Relaxed structures: amorphous Ge21Sb15Te45Se19

A learned potential made each cell by melting and quenching, and DFT then relaxed it at 0 K.

A cell of the glass, with its volume free (Ge20Sb14Se18Te43), relaxed in r2SCAN+rVV10:
95
Lattice="14.7199 0 0 0 14.7199 0 0 0 14.7199" pbc="T T T"
Ge 14.109 7.719 0.142
Ge 11.399 2.387 0.175
Te 0.634 2.593 0.153
Te 9.352 11.998 0.419
Ge 11.903 10.928 0.717
Ge 8.131 9.711 0.777
Te 12.76 5.761 1.222
Se 4.414 2.746 1.295
Te 9.47 3.65 1.307
Te 6.236 6.006 1.263
Te 13.281 12.976 1.335
Ge 2.66 7.54 1.711
Se 0.66 8.814 1.822
Ge 2.345 1.769 1.94
Se 7.249 0.198 2.037
Te 13.306 1.967 1.951
Ge 10.766 7.384 2.012
Te 3.109 14.002 2.061
Te 4.093 9.564 2.423
Ge 4.563 4.615 2.728
Te 11.76 9.636 2.944
Ge 6.022 7.96 3.006
Ge 8.463 1.965 3.114
Se 7.894 9.431 3.12
Se 2.481 5.686 3.22
Sb 5.252 0.358 3.716
Se 10.576 0.98 3.744
Se 1.496 2.383 4.079
Te 9.551 6.303 4.111
Sb 11.697 4.415 4.309
Te 13.655 6.535 4.333
Se 5.662 12.58 4.32
Sb 0.974 14.515 4.559
Se 5.389 3.913 4.857
Ge 7.86 3.417 5.131
Se 9.513 12.352 5.066
Te 5.711 6.944 5.388
Te 14.51 11.446 5.452
Te 2.664 10.358 5.901
Sb 10.009 -0.001 6.099
Te 5.594 9.614 6.194
Ge 4.147 12.531 6.16
Te 7.35 1.025 6.347
Se 2.912 14.528 6.342
Sb 10.896 10.757 6.548
Te 13.787 0.647 6.578
Te 11.414 3.832 7.049
Te 13.541 7.36 7.008
Te 2.602 6.173 7.374
Sb 0.009 4.815 7.45
Sb 10.21 6.441 7.521
Ge 13.92 12.939 7.493
Te 7.462 5.549 7.99
Te 8.79 9.463 8.076
Sb 4.072 3.936 8.328
Ge 1.005 9.698 8.253
Te 5.45 12.432 8.434
Te 11.59 12.482 8.616
Te 1.974 2.07 8.817
Ge 5.778 9.733 8.92
Te 1.194 12.383 9.232
Te 3.15 8.606 9.734
Te 9.577 2.203 9.764
Se 5.92 1.294 10.052
Te 13.508 9.022 10.087
Te 14.424 5.272 10.181
Se 13.421 1.099 10.352
Te 10.702 6.344 10.356
Sb 8.011 5.304 10.754
Sb 9.558 9.235 10.82
Te 4.494 5.06 10.885
Se 8.108 11.717 10.944
Sb 0.576 2.817 11.156
Ge 14.488 11.151 11.159
Sb 4.267 14.201 11.359
Ge 11.474 1.948 11.459
Te 7.183 7.926 11.615
Te 3.715 10.65 11.63
Ge 8.025 0.969 11.72
Ge 5.265 2.774 11.862
Se 12.62 12.467 11.923
Se 3.448 1.55 12.798
Te 0.967 7.15 12.879
Te 12.153 3.992 12.967
Ge 7.364 11.936 13.117
Sb 1.396 10.617 13.234
Te 10.478 0.37 13.449
Te 7.276 3.02 13.441
Te 1.716 13.453 13.383
Se 5.966 13.848 13.402
Te 12.651 9.373 13.467
Sb 13.71 14.229 13.483
Te 3.445 6.619 14.124
Se 6.149 10.233 14.319
Te 9.267 7.556 14.551

A cell of the glass, with its volume free (Ge21Sb16Se19Te45), relaxed in r2SCAN+rVV10:
101
Lattice="14.9526 0 0 0 14.9526 0 0 0 14.9526" pbc="T T T"
Sb 5.101 4.751 0.003
Ge 1.463 9.625 0.317
Te 1.323 14.575 0.266
Ge 10.942 1.831 0.552
Se 14.092 9.006 0.563
Te 7.197 10.013 0.601
Te 4.543 1.748 0.831
Se 2.673 7.655 0.813
Sb 10.684 11.026 1.092
Se 7.913 6.261 1.504
Se 7.811 0.153 1.75
Se 12.986 4.628 1.877
Ge 0.399 5.06 1.955
Te 13.072 12.463 1.966
Ge 1.955 13.465 2.502
Te 11.026 8.706 2.75
Te 1.956 10.804 2.662
Te 4.499 5.115 2.809
Sb 6.457 2.226 2.866
Ge 14.461 1.343 3.015
Te 1.68 2.988 2.978
Sb 6.101 7.487 3
Te 4.55 13.607 3.028
Te 10.631 1.766 3.11
Sb 14.046 9.744 3.073
Te 9.329 12.344 3.324
Te 0.811 7.184 3.683
Ge 12.214 3.74 3.956
Sb 11.898 13.565 4.378
Te 0.471 14.219 4.508
Te 4.708 0.851 4.673
Te 10.439 5.456 4.814
Ge 10.142 10.237 4.76
Se 6.499 11.041 5.154
Te 13.899 2.498 5.458
Te 7.407 7.047 5.518
Te 3.486 8.505 5.522
Te 8.779 0.127 5.638
Ge 8.034 9.529 5.975
Te 12.1 11.306 6.098
Te 14.883 6.269 6.16
Se 6.897 3.696 6.322
Se 3.223 4.454 6.396
Te 3.334 12.642 6.383
Sb 0.551 10.372 6.946
Sb 10.694 2.304 7.16
Ge 11.084 5.881 7.321
Sb 8.94 12.736 7.313
Sb 6.764 1.272 7.36
Sb 4.647 10.326 7.383
Te 12.441 0.137 7.629
Sb 2.602 6.759 7.62
Se 11.776 8.166 7.552
Se 1.694 0.88 7.744
Ge 5.118 4.404 7.774
Ge 14.183 8.142 8.031
Se 12.463 4.166 8.178
Se 14.65 12.453 8.345
Ge 1.864 13.505 8.385
Te 8.64 9.582 8.579
Te 6.495 13.272 8.702
Te 8.944 5.84 8.796
Te 5.271 6.647 9.08
Te 2.297 9.759 9.068
Te 8.822 1.721 9.267
Te 10.902 13.446 9.283
Ge 2.5 2.003 9.67
Te 5.066 2.589 9.741
Se 1.349 4.066 9.949
Ge 7.348 11.282 10.113
Sb 14.123 6.562 10.622
Te 3.133 13.462 10.7
Te 10.769 5.8 10.932
Te 11.57 1.957 11.344
Sb 3.294 5.223 11.437
Te 5.316 10.261 11.388
Sb 10.767 8.574 11.467
Se 13.347 8.917 11.456
Se 2.165 0.692 11.617
Te 1.645 7.468 11.758
Te 8.943 11.921 12.135
Te 13.734 13.384 12.071
Sb 8.992 3.113 12.276
Te 7.35 0.794 12.381
Ge 13.91 3.067 12.484
Te 7.342 6.814 12.467
Se 13.233 5.322 12.999
Te 1.902 10.965 13.148
Ge 12.293 0.193 13.188
Ge 6.713 11.345 13.344
Te 4.844 7.373 13.667
Te 2.393 4.082 14.059
Te 5.008 13.121 14.208
Te 10.876 8.005 14.254
Ge 14.84 12.41 14.356
Ge 0.803 6.27 14.577
Ge 8.319 7.792 14.648
Se 10.433 14.617 14.579
Ge 6.462 0.277 14.757
Se 13.293 1.815 14.753
Se 9.591 3.609 14.773

A cell of the glass, with its volume free (Ge21Sb14Se19Te45), relaxed in r2SCAN+rVV10:
99
Lattice="14.8761 0 0 0 14.8761 0 0 0 14.8761" pbc="T T T"
Se 4.671 12.841 0.008
Sb 3.955 3.557 0.148
Se 12.061 13.683 0.243
Sb 8.239 4.059 0.636
Te 10.895 9.383 0.682
Ge 2.343 6.871 0.795
Te 1.031 12.588 0.752
Te 8.237 1.236 0.867
Se 0.404 1.735 0.983
Te 6.458 8.789 1.156
Te 14.17 8.732 1.257
Te 4.537 0.133 1.406
Te 11.58 1.898 2.065
Te 10.674 6.851 2.104
Se 1.889 4.97 2.237
Ge 12.812 12.04 2.188
Te 1.877 8.894 2.356
Te 5.578 3.231 2.609
Sb 14.008 3.361 2.665
Sb 7.063 11.083 2.684
Te 9.961 3.949 3.122
Te 10.417 12.871 3.349
Se 14.211 13.72 3.373
Ge 3.859 4.924 3.636
Te 2.933 14.666 3.737
Te 4.602 11.008 4.046
Te 4.501 7.449 4.171
Sb 8.629 9.237 4.25
Se 7.123 14.048 4.235
Sb 12.269 0.103 4.474
Ge 11.615 7.332 4.547
Te 13.9 6.033 4.856
Te 12.702 9.682 5.086
Te 14.64 1.962 5.152
Te 7.094 7.026 5.153
Sb 4.833 13.483 5.479
Ge 10.883 11.571 5.609
Se 9.785 1.603 5.713
Te 2.746 3.989 5.801
Te 1.344 11.153 5.795
Ge 7.663 0.546 6.064
Te 5.558 2.034 6.28
Sb 12.933 3.874 6.468
Te 10.097 6.518 6.545
Te 8.671 10.735 6.644
Te 1.722 13.691 6.737
Te 12.233 13.275 7.158
Sb 3.943 6.051 7.305
Te 1.459 7.4 7.43
Te 5.067 9.739 7.632
Ge 10.442 0.357 7.66
Ge 2.423 9.794 7.747
Se 8.296 14.32 8.154
Sb 12.185 7.236 8.336
Se 8.222 3.866 8.463
Te 14.52 4.126 8.84
Sb 6.175 2.372 9.019
Se 11.587 1.763 9.115
Te 1.326 1.924 9.102
Te 11.923 9.832 9.324
Se 7.161 6.953 9.401
Te 3.97 4.125 9.521
Te 0.055 14.373 9.754
Te 1.465 11.014 9.871
Ge 5.503 8.621 9.967
Sb 6.639 12.31 10.135
Ge 9.8 3.216 10.261
Te 11.061 5.9 10.564
Te 3.576 7.121 10.848
Te 9.633 9.901 10.892
Te 4.774 14.286 10.882
Ge 8.896 7.386 10.98
Te 11.179 13.102 11.209
Ge 1.826 8.957 11.431
Te 8.334 1.029 11.683
Ge 8.627 13.306 11.734
Te 14.483 7.658 11.922
Te 5.782 10.343 11.94
Ge 14.869 0.199 12.28
Se 13.416 2.094 12.446
Se 13.886 11.228 12.686
Sb 3.015 13.071 12.846
Se 1.669 4.283 12.939
Se 2.211 0.703 13.06
Te 6.042 3.401 13.102
Se 8.096 6.909 13.165
Ge 6.404 0.773 13.622
Se 2.539 9.604 13.632
Te 10.372 3.938 13.666
Ge 10.902 11.879 13.693
Ge 10.238 1.245 13.766
Ge 0.633 6.296 13.918
Ge 14.106 13.322 13.887
Ge 14.724 3.207 14.07
Sb 8.391 9.367 14.07
Se 8.539 12.764 14.05
Ge 0.414 10.371 14.425
Te 4.625 6.284 14.687
Se 13.586 5.163 14.844

A cell of the glass, with its volume free (Ge21Sb16Se19Te45), relaxed in r2SCAN+rVV10:
101
Lattice="14.9536 0 0 0 14.9536 0 0 0 14.9536" pbc="T T T"
Te 2.261 5.669 0.165
Ge 9.316 10.751 0.243
Te 9.932 4.415 0.383
Ge 11.983 2.71 0.791
Sb 12.493 8.705 0.832
Se 6.094 3.232 0.988
Sb 8.639 7.267 1.141
Te 14.149 4.174 1.156
Ge 1.588 7.902 1.28
Te 11.399 11.847 1.467
Se 1.444 1.079 1.647
Sb 5.085 5.733 1.568
Te 7.47 9.821 1.838
Te 5.195 14.628 2.004
Te 1.574 12.142 2.525
Te 11.364 0.894 2.551
Sb 8.34 3.466 2.617
Te 3.686 8.808 2.573
Te 14.131 13.492 2.794
Ge 2.769 14.481 2.901
Ge 0.49 2.776 3.032
Te 10.954 7.769 3.135
Te 14.706 8.234 3.155
Te 8.678 13.865 3.414
Te 2.349 4.625 3.569
Te 7.44 6.003 3.562
Sb 12.937 5.816 3.833
Ge 6.422 14.867 4.292
Se 10.609 4.37 4.466
Te 5.357 11.395 4.655
Ge 11.686 2.296 4.781
Se 11.344 10.918 4.801
Sb 8.368 11.452 4.841
Te 6.381 2.474 5.033
Sb 2.543 8.044 5.088
Sb 13.624 12.034 5.195
Te 2.756 0.09 5.428
Te 14.293 2.44 5.413
Se 5.04 7.742 6
Sb 2.117 10.808 6.033
Te 3.08 4.105 6.202
Sb 5.101 13.662 6.288
Te 13.637 6.741 6.586
Se 12.466 13.918 6.631
Te 10.328 1.13 6.705
Ge 8.182 2.597 6.958
Te 9.743 8.475 6.979
Ge 5.861 9.854 7.268
Te 8.355 12.625 7.408
Te 8.056 5.139 7.549
Te 14.949 9.818 7.733
Sb 0.765 4.693 7.815
Sb 10.652 10.997 7.91
Ge 4.821 6.162 7.98
Se 3.683 10.735 8.121
Te 12.187 5.015 8.182
Se 1.099 13.645 8.295
Ge 13.767 14.166 8.606
Te 6.992 1.113 8.79
Te 2.283 7.092 8.878
Se 13.315 1.464 9.229
Te 2.364 2.419 9.292
Ge 8.739 8.521 9.383
Ge 0.438 11.659 9.517
Te 6.162 8.136 9.705
Ge 8.262 4.761 10.14
Se 13.206 12.456 10.182
Se 9.595 10.472 10.331
Te 3.951 14.194 10.337
Ge 0.218 1.807 10.68
Se 9.979 3.202 10.681
Te 13.378 8.336 10.727
Ge 8.693 1.207 10.813
Ge 12.251 5.88 10.794
Te 10.32 14.18 10.866
Ge 5.396 2.111 11.249
Se 6.123 4.59 11.179
Te 9.541 6.789 11.2
Sb 3.844 10.194 11.183
Te 6.166 12.816 11.258
Ge 2.581 4.221 11.419
Te 3.167 7.399 11.559
Se 1.412 11.218 11.602
Te 14.871 4.035 11.956
Se 0.457 14.908 12.13
Ge 2.788 0.008 12.571
Sb 0.117 7.277 12.749
Te 7.303 1.218 13.044
Te 3.505 2.443 13.331
Te 12.309 1.671 13.438
Se 8.491 12.033 13.437
Sb 10.462 14.386 13.688
Te 4.833 9.817 13.822
Ge 7.397 4.1 13.857
Te 12.452 12.402 13.909
Sb 5.685 12.499 14.046
Te 12.678 6.31 14.147
Se 10.283 8.797 14.183
Se 3.024 13.414 14.269
Te 0.708 9.544 14.402
Se 6.373 6.675 14.499

A cell of the glass, with its volume free (Ge21Sb14Se19Te45), relaxed in r2SCAN+rVV10:
99
Lattice="15.0186 0 0 0 15.0186 0 0 0 15.0186" pbc="T T T"
Ge 12.469 0.945 0.185
Sb 11.349 9.056 0.225
Se 10.145 0.448 0.332
Te 9.353 7.049 0.329
Sb 10.123 12.788 0.387
Se 12.653 3.331 0.49
Te 13.616 7.422 0.833
Te 6.074 9.586 0.774
Ge 0.247 13.461 0.824
Se 6.724 1.692 1.436
Ge 4.882 3.236 1.398
Ge 6.903 11.962 1.485
Te 1.536 5.675 1.558
Te 5.706 5.77 1.589
Ge 3.352 11.703 1.851
Se 13.732 14.925 1.917
Sb 0.795 3.019 2.033
Ge 14.981 9.744 1.954
Sb 8.383 3.538 2.227
Se 5.098 13.231 2.384
Te 3.899 9.236 2.456
Ge 11.805 3.78 2.762
Se 10.552 5.81 2.841
Te 8.982 12.315 2.986
Se 12.883 10.501 3.118
Te 1.198 12.5 3.087
Te 3.281 2.361 3.234
Se 10.299 2.109 3.496
Sb 12.84 7.136 3.613
Te 0.946 8.005 3.941
Te 7.671 8.309 3.935
Ge 6.383 6.047 4.085
Te 13.739 4.488 4.343
Se 7.426 3.986 4.607
Ge 11.585 14.015 4.903
Te 13.509 0.967 5.148
Ge 13.284 10.375 5.455
Te 4.669 12.18 5.766
Te 4.172 14.884 5.877
Te 0.774 9.912 5.988
Te 4.576 6.277 6.055
Te 6.973 0.434 6.277
Te 11.72 8.498 6.372
Sb 8.315 8.407 6.666
Te 8.725 11.304 6.795
Te 10.105 0.063 6.949
Sb 11.853 2.372 6.936
Te 12.786 12.494 6.884
Te 1.519 2.893 7.09
Sb 5.736 3.95 7.413
Sb 14.23 7.374 7.517
Te 8.314 5.143 7.729
Te 5.644 8.596 7.75
Sb 0.498 0.42 7.992
Ge 4.706 12.528 8.348
Ge 10.92 11.17 8.512
Te 12.832 5.154 8.6
Te 1.793 6.503 8.946
Te 2.275 11.575 8.998
Sb 7.25 14.708 8.969
Te 13.239 1.468 9.301
Te 6.829 10.939 9.261
Te 9.959 8.026 9.425
Ge 4.564 14.8 9.404
Sb 0.226 3.986 9.468
Se 13.814 8.865 9.604
Te 4.602 4.712 9.929
Te 10.456 13.537 9.875
Te 8.106 2.221 10.138
Ge 7.988 6.249 10.169
Ge 3.344 9.368 10.276
Se 14.045 12.714 10.549
Te 1.667 0.682 10.603
Ge 0.315 7.541 10.894
Ge 6.12 3.311 11.516
Se 10.205 5.288 11.517
Sb 1.546 13.008 11.462
Te 5.231 10.746 11.723
Te 4.861 13.543 11.844
Ge 10.239 7.749 11.936
Te 1.637 9.259 12.328
Se 10.746 12.483 12.277
Te 14.545 5.551 12.392
Te 9.314 1.239 12.523
Ge 12.998 13.149 12.608
Se 4.828 1.693 12.713
Se 12.185 8.729 12.783
Se 13.404 0.503 13.069
Te 3.746 5.708 13.175
Te 8.147 8.485 13.236
Se 6.969 4.643 13.318
Sb 9.418 3.88 13.654
Ge 1.398 6.713 14.043
Ge 3.745 3.315 14.167
Te 1.324 2.314 14.285
Se 7.739 12.767 14.409
Te 14.066 11.591 14.454
Te 2.345 14.375 14.537
Se 2.938 11.767 14.564

A cell of the glass, with its volume free (Ge21Sb16Se19Te45), relaxed in r2SCAN+rVV10:
101
Lattice="14.9626 0 0 0 14.9626 0 0 0 14.9626" pbc="T T T"
Ge 2.719 11.951 0.061
Ge 8.97 2.418 0.237
Te 3.681 4.292 0.192
Te 0.557 6.322 0.566
Te 4.065 14.894 0.592
Te 4.166 8.552 0.883
Ge 13.66 11.351 0.864
Te 0.443 1.909 1.034
Sb 12.795 5.882 1.154
Sb 6.768 7.646 1.272
Te 6.754 3.131 1.362
Se 8.363 9.866 1.455
Te 0.515 13.138 1.459
Ge 10.207 8.365 1.814
Te 11.402 12.233 1.788
Te 10.488 1.28 2.009
Se 14.126 9.299 2.009
Sb 6.64 14.078 2.029
Sb 3.123 2.071 2.068
Se 5.517 11.723 2.285
Te 9.477 5.991 2.729
Te 2.4 10.223 3.588
Te 11.976 8.978 3.755
Te 5.935 7.994 4.023
Ge 7.422 10.607 3.991
Ge 3.887 12.448 4.093
Te 8.869 13.108 4.064
Te 9.179 2.687 4.238
Sb 13.169 11.646 4.185
Te 5.547 0.446 4.268
Te 13.515 2.757 4.345
Te 12.538 0.169 4.649
Te 2.902 6.388 4.568
Te 5.955 4.113 5.111
Te 0.246 6.019 5.244
Sb 8.342 6.922 5.192
Se 9.591 9.24 5.269
Ge 11.317 3.449 5.517
Ge 6.919 13.689 5.655
Te 0.717 10.558 5.783
Te 2.279 1.588 6.039
Sb 1.62 13.66 6.128
Se 11.808 12.371 6.208
Te 11.468 5.964 6.265
Te 5.446 11.622 6.264
Sb 3.848 4.781 6.818
Sb 3.137 8.718 7.006
Sb 13.757 14.178 7.01
Sb 7.565 3.044 7.175
Ge 0.847 7.294 7.433
Te 0.063 2.154 7.599
Se 11.036 2.432 7.697
Te 7.791 14.951 7.761
Se 13.849 8.59 7.932
Te 5.178 6.96 8.03
Sb 5.028 0.411 8.539
Ge 10.848 4.706 8.46
Te 9.125 11.522 8.567
Se 5.484 3.005 8.881
Te 1.913 13.462 8.962
Te 8.394 5.282 9.224
Se 1.351 5.724 9.192
Ge 11.952 14.245 9.4
Te 7.086 10.083 9.682
Ge 0.76 0.759 9.755
Te 2.75 9.622 9.79
Te 13.092 11.74 9.842
Ge 13.015 7.557 9.903
Te 12.755 4.998 10.156
Se 10.751 8.199 10.162
Ge 10.831 10.603 10.319
Ge 7.871 2.947 10.719
Se 9.826 14.386 10.703
Ge 1.818 7.398 10.812
Te 13.503 0.666 11.14
Se 5.375 14.957 11.057
Te 2.519 2.125 11.204
Ge 4.507 12.6 11.19
Se 10.418 3.006 11.691
Sb 0.597 10.944 12.006
Te 0.581 3.903 12.067
Te 14.452 7.93 12.056
Ge 7.554 10.407 12.246
Se 3.338 6.473 12.363
Se 6.875 4.376 12.495
Ge 10.264 0.728 12.579
Te 9.971 11.14 12.739
Te 2.192 13.364 12.651
Te 7.104 7.924 12.928
Sb 4.332 8.839 13.039
Se 13.425 11.793 13.443
Te 5.879 12.001 13.489
Se 8.112 0.681 13.767
Sb 5.624 2.433 13.784
Sb 9.953 4.515 13.756
Ge 14.433 14.278 13.997
Se 1.594 9.825 14.159
Se 12.45 3.993 14.403
Ge 1.13 3.994 14.587
Te 11.457 7.911 14.565
Te 11.585 14.622 14.605
